Relaxed crystal structures

Hf(CO3)2 (P63/mmc), relaxed in r2SCAN+rVV10:
{"group": "P6_3/mmc", "cell": {"a": 4.97, "c": 11.46}, "sites": [["Hf", "2c", "1/3", "2/3", 0.25], ["C", "4e", 0, 0, 0.1352], ["O", "12k", 0.1484, 0.2968, 0.135]]}

Hf(CO3)2 (Pa-3), relaxed in r2SCAN+rVV10:
{"group": "Pa-3", "cell": {"a": 7.825}, "sites": [["Hf", "4a", 0, 0, 0], ["C", "8c", 0.3168, 0.3168, 0.3168], ["O", "24d", 0.3398, 0.4189, 0.1919]]}

Hf(CO3)2 (I-42d), relaxed in r2SCAN+rVV10:
{"group": "I-42d", "cell": {"a": 5.71, "c": 14.366}, "sites": [["Hf", "4a", 0, 0, 0], ["C", "8d", 0.2105, 0.25, 0.125], ["O", "8d", -0.0204, 0.25, 0.125], ["O", "16e", 0.3089, 0.1443, 0.0581]]}

Hf(CO3)2 (P-3), relaxed in r2SCAN+rVV10:
{"group": "P-3", "cell": {"a": 4.965, "c": 4.9}, "sites": [["Hf", "1a", 0, 0, 0], ["C", "2d", "1/3", "2/3", 0.2367], ["O", "6g", 0.2777, 0.3857, 0.2362]]}

Hf(CO3)2 (P21/c), relaxed in r2SCAN+rVV10:
{"group": "P2_1/n", "cell": {"a": 4.927, "b": 5.178, "c": 8.439, "beta": 89.79}, "sites": [["Hf", "2a", 0, 0, 0], ["C", "4e", 0.4994, 0.7416, 0.1572], ["O", "4e", 0.3346, 0.7711, 0.0416], ["O", "4e", 0.7551, 0.7576, 0.134], ["O", "4e", 0.4066, 0.6961, 0.2957]]}

Hf(CO3)2 (P21/c), relaxed in r2SCAN+rVV10:
{"group": "P2_1/c", "cell": {"a": 8.541, "b": 5.138, "c": 9.813, "beta": 90.07}, "sites": [["Hf", "4e", 0.7499, -0.0042, 0.875], ["C", "4e", 0.9193, 0.7546, 0.1251], ["C", "4e", 0.4191, 0.7506, 0.8763], ["O", "4e", 0.8028, 0.7704, 0.0437], ["O", "4e", 0.8965, 0.7191, 0.2524], ["O", "4e", 0.0591, 0.7744, 0.0797], ["O", "4e", 0.3052, 0.7129, 0.7944], ["O", "4e", 0.3922, 0.7793, 0.0037], ["O", "4e", 0.5594, 0.76, 0.8313]]}

Hf(CO3)2 (P21/c), relaxed in r2SCAN+rVV10:
{"group": "P2_1/c", "cell": {"a": 33.398, "b": 5.248, "c": 5.231, "beta": 86.86}, "sites": [["Hf", "4e", 0.0415, 0.0395, 0.1527], ["Hf", "4e", 0.1081, 0.9622, 0.6502], ["C", "4e", 0.1738, 0.5247, 0.4073], ["C", "4e", 0.2773, 0.0164, 0.6636], ["C", "4e", 0.3669, 0.0046, 0.1499], ["C", "4e", 0.4539, -0.0009, 0.6167], ["O", "4e", 0.0114, 0.3448, 0.3184], ["O", "4e", 0.0668, 0.7535, 0.3852], ["O", "4e", 0.0829, 0.236, 0.4084], ["O", "4e", 0.1355, 0.6365, 0.5029], ["O", "4e", 0.1644, 0.4071, 0.1969], ["O", "4e", 0.2033, 0.5485, 0.516], ["O", "4e", 0.2987, 0.0632, 0.8247], ["O", "4e", 0.2558, 0.971, 0.5028], ["O", "4e", 0.3874, 0.0983, -0.0097], ["O", "4e", 0.3463, 0.9116, 0.3094], ["O", "4e", 0.4751, 0.0988, 0.7537], ["O", "4e", 0.4329, 0.8987, 0.4786]]}

Hf(CO3)2 (P-1), relaxed in r2SCAN+rVV10:
{"group": "P-1", "cell": {"a": 5.727, "b": 5.308, "c": 8.723, "alpha": 118.11, "beta": 122.24, "gamma": 69.27}, "sites": [["Hf", "2i", 0.9916, 0.0617, 0.2253], ["C", "2i", 0.8063, 0.4866, 0.0936], ["C", "2i", 0.6058, 0.189, 0.4333], ["O", "2i", 0.8262, 0.515, 0.2528], ["O", "2i", 0.8167, 0.2135, -0.0237], ["O", "2i", 0.7789, 0.6885, 0.0449], ["O", "2i", 0.7456, 0.1677, 0.3527], ["O", "2i", 0.7256, 0.164, 0.598], ["O", "2i", 0.3405, 0.2511, 0.3513]]}

Hf(CO3)2 (Pbcn), no spin, relaxed in r2SCAN+rVV10:
{"group": "Pbcn", "cell": {"a": 5.416, "b": 9.724, "c": 8.8}, "sites": [["Hf", "4c", 0, 0.1118, 0.25], ["C", "8d", 0.224, 0.3704, 0.448], ["O", "8d", 0.1482, 0.259, 0.389], ["O", "8d", 0.3093, 0.4654, 0.3634], ["O", "8d", 0.2147, 0.3874, 0.592]]}

Hf(CO3)2 (P21/c), relaxed in r2SCAN+rVV10:
{"group": "P2_1/c", "cell": {"a": 4.968, "b": 8.118, "c": 6.528, "beta": 123.49}, "sites": [["Hf", "2a", 0, 0, 0], ["C", "4e", 0.7025, 0.1321, 0.286], ["O", "4e", 0.828, 0.0222, 0.2223], ["O", "4e", 0.44, 0.1036, 0.2705], ["O", "4e", 0.8447, 0.2699, 0.3681]]}

Hf(CO3)2 (P21/c), relaxed in r2SCAN+rVV10:
{"group": "P2_1/c", "cell": {"a": 8.168, "b": 7.532, "c": 7.161, "beta": 92.37}, "sites": [["Hf", "2a", 0, 0, 0], ["Hf", "2d", 0.5, 0, 0.5], ["C", "4e", 0.1442, 0.1332, 0.3937], ["C", "4e", 0.3555, 0.6188, 0.3696], ["O", "4e", 0.0253, 0.234, 0.4381], ["O", "4e", 0.1275, 0.0301, 0.2528], ["O", "4e", 0.218, 0.5412, 0.3759], ["O", "4e", 0.2777, 0.1348, 0.4923], ["O", "4e", 0.378, 0.7327, 0.9518], ["O", "4e", 0.4716, 0.5477, 0.2804]]}

Hf(CO3)2 (Pa-3), relaxed in r2SCAN:
{"group": "Pa-3", "cell": {"a": 7.884}, "sites": [["Hf", "4a", 0, 0, 0], ["C", "8c", 0.3203, 0.3203, 0.3203], ["O", "24d", 0.3466, 0.4194, 0.1953]]}
